Ta3Ir3Ge2Si (P-62m)

This crystal was modelled from Nb3Ru3Ge2Si (P31m; itself a constructed crystal) by replacing Ru by Ir, then replacing Nb by Ta.

Structure relaxed by r2SCAN in the program VASP. Also run on that structure: the hybrid HSE06 (VASP). Relaxed separately: PBEsol (GPAW) and the machine-learned potential PET-OMat-S.

Computing times, on virtual CPUs of a shared Intel Xeon server
Method | k-points | One run
r2SCAN (VASP) | 6×6×9 | not given
r2SCAN (GPAW) | 6×6×9 | 2.6 min on 8 CPUs
PBEsol (GPAW) | 6×6×9 | 3.6 min on 2 CPUs
LAK (VASP) | 6×6×9 | not given
r2SCAN-L (VASP) | 6×6×9 | not given
HSE06 (VASP) | 6×6×8 | not given
PET-OMat-S | n/a | 1.1 s on 1 CPU
One run is the wall time to compute the 9-atom cell from scratch, at fixed geometry with those k-points, plus any analysis of its bands, orbitals and charges, which differs between methods. HSE06 (VASP) takes its exact exchange from every second k-point along each axis.

HSE06 tends to make a metal's bands too wide and its moments too large, so a GGA is often nearer to measurement. The density of states is a broadened average over interpolated bands, and can be 20% or more from the value at the Fermi level itself. A review of the runs doubts the density of states, as the average over energy may be far from the value at the Fermi level itself, and can even change the other way.

The crystal is hexagonal (P-62m). Its primitive cell in POSCAR format:
Ta3Ir3Ge2Si
1.0
6.4598 0 0
-3.2299 5.5943 0
0 0 3.8003
Si Ge Ta Ir
1 2 3 3
Direct
0 0 0.0266
0.3333 0.6667 0.5266
0.6667 0.3333 0.5266
0 0.5893 0.0266
0.5893 0 0.0266
0.4107 0.4107 0.0266
0 0.2506 0.5266
0.2506 0 0.5266
0.7494 0.7494 0.5266

At 0 K, PET-OMat-S finds it unstable, with imaginary vibration in a supercell of 72 atoms (down to 29i cm⁻¹).

Formation energy (eV/atom): r2SCAN gives −0.526, PBEsol gives −0.519, PET-OMat-S gives −0.501
Volume per atom (Å³): r2SCAN gives 15.26, PBEsol gives 15.10, PET-OMat-S gives 15.46
Bulk modulus (GPa): PET-OMat-S gives 238
Density of states at E_F (states/eV per atom): r2SCAN gives 0.78, HSE06 gives 0.48, PBEsol gives 0.85

It has no band gap in r2SCAN, and the states at the Fermi level are mainly Ir d and Ta d. It has none in HSE06 either.